Relaxed crystal structures

Cu5MgO8 (I-4m2), relaxed in r2SCAN+U:
{"group": "I-4m2", "cell": {"a": 5.937, "c": 8}, "sites": [["Cu", "2a", 0, 0, 0], ["Cu", "8i", 0.249, 0, 0.3767], ["Mg", "2c", 0, 0.5, 0.25], ["O", "8i", 0.2222, 0, 0.6193], ["O", "8i", 0.2781, 0, 0.1279]]}

Cu2NiSiO5 (C2/m), relaxed in r2SCAN+U:
{"group": "C2/m", "cell": {"a": 9.332, "b": 6.264, "c": 7.928, "beta": 118.95}, "sites": [["Cu", "4e", 0.25, 0.25, 0], ["Cu", "4i", 0.114, 0, 0.2006], ["Ni", "4h", 0, 0.262, 0.5], ["Si", "4i", 0.2727, 0, 0.6482], ["O", "4i", 0.1051, 0, 0.4338], ["O", "4i", 0.129, 0, 0.9701], ["O", "4i", 0.4365, 0, 0.6281], ["O", "8j", 0.2446, 0.2167, 0.7449]]}

Na2Cu5Si4O14 (P-1), relaxed in r2SCAN+U:
{"group": "P-1", "cell": {"a": 5.72, "b": 7.701, "c": 7.974, "alpha": 64.23, "beta": 88.22, "gamma": 70.32}, "sites": [["Na", "2i", 0.2668, 0.8681, 0.4457], ["Cu", "1a", 0, 0, 0], ["Cu", "2i", 0.0826, 0.6033, 0.8198], ["Cu", "2i", 0.3197, 0.5702, 0.2766], ["Si", "2i", 0.1952, 0.2147, 0.5937], ["Si", "2i", 0.4879, 0.7622, 0.8648], ["O", "2i", 0.0114, 0.796, 0.2568], ["O", "2i", 0.0816, 0.1975, 0.4212], ["O", "2i", 0.2171, 0.3538, 0.0505], ["O", "2i", 0.3089, 0.395, 0.534], ["O", "2i", 0.3072, 0.7803, 0.0227], ["O", "2i", 0.4088, 0.6397, 0.765], ["O", "2i", 0.44, 0.9978, 0.7067]]}

Cu2CoSiO5 (C2/m), relaxed in r2SCAN+U:
{"group": "C2/m", "cell": {"a": 9.468, "b": 6.253, "c": 7.911, "beta": 118.4}, "sites": [["Cu", "4e", 0.25, 0.25, 0], ["Cu", "4i", 0.1138, 0, 0.1999], ["Co", "4h", 0, 0.264, 0.5], ["Si", "4i", 0.2729, 0, 0.6507], ["O", "4i", 0.1091, 0, 0.4382], ["O", "4i", 0.1258, 0, 0.9662], ["O", "4i", 0.435, 0, 0.631], ["O", "8j", 0.2473, 0.2179, 0.7481]]}

Cu5O2(AsO4)2 (P-1), relaxed in r2SCAN+U:
{"group": "P-1", "cell": {"a": 5.141, "b": 6.252, "c": 6.29, "alpha": 100.35, "beta": 96.25, "gamma": 95.17}, "sites": [["Cu", "1a", 0, 0, 0], ["Cu", "2i", 0.143, 0.6645, 0.2246], ["Cu", "2i", 0.2582, 0.1235, 0.5557], ["As", "2i", 0.4089, 0.6629, 0.7716], ["O", "2i", 0.019, 0.9425, 0.2858], ["O", "2i", 0.1975, 0.4359, 0.667], ["O", "2i", 0.2832, 0.39, 0.1527], ["O", "2i", 0.2949, 0.8069, 0.9909], ["O", "2i", 0.4196, 0.8136, 0.57]]}

Cu5O2(PO4)2 (P-1), relaxed in r2SCAN+U:
{"group": "P-1", "cell": {"a": 5.018, "b": 6.217, "c": 6.174, "alpha": 99.36, "beta": 94.49, "gamma": 95.74}, "sites": [["Cu", "1a", 0, 0, 0], ["Cu", "2i", 0.1781, 0.6655, 0.2335], ["Cu", "2i", 0.2431, 0.1429, 0.5403], ["P", "2i", 0.3966, 0.6575, 0.7648], ["O", "2i", 0.039, 0.9382, 0.291], ["O", "2i", 0.2024, 0.447, 0.685], ["O", "2i", 0.3191, 0.3918, 0.167], ["O", "2i", 0.2862, 0.795, 0.9625], ["O", "2i", 0.4124, 0.7915, 0.5724]]}

Li2Cu5Si4O14 (P-1), relaxed in r2SCAN+U:
{"group": "P-1", "cell": {"a": 5.442, "b": 7.402, "c": 7.756, "alpha": 114.7, "beta": 90.5, "gamma": 105.95}, "sites": [["Li", "2i", 0.234, 0.1094, 0.4495], ["Cu", "1a", 0, 0, 0], ["Cu", "2i", 0.0804, 0.3876, 0.8153], ["Cu", "2i", 0.3371, 0.4222, 0.2885], ["Si", "2i", 0.2012, 0.7853, 0.5987], ["Si", "2i", 0.4975, 0.2269, 0.8595], ["O", "2i", 0.031, 0.1852, 0.2668], ["O", "2i", 0.1072, 0.8239, 0.4215], ["O", "2i", 0.2075, 0.6516, 0.038], ["O", "2i", 0.2911, 0.5822, 0.5483], ["O", "2i", 0.3028, 0.2276, 0.0177], ["O", "2i", 0.4106, 0.3351, 0.732], ["O", "2i", 0.4662, 0.9821, 0.7184]]}
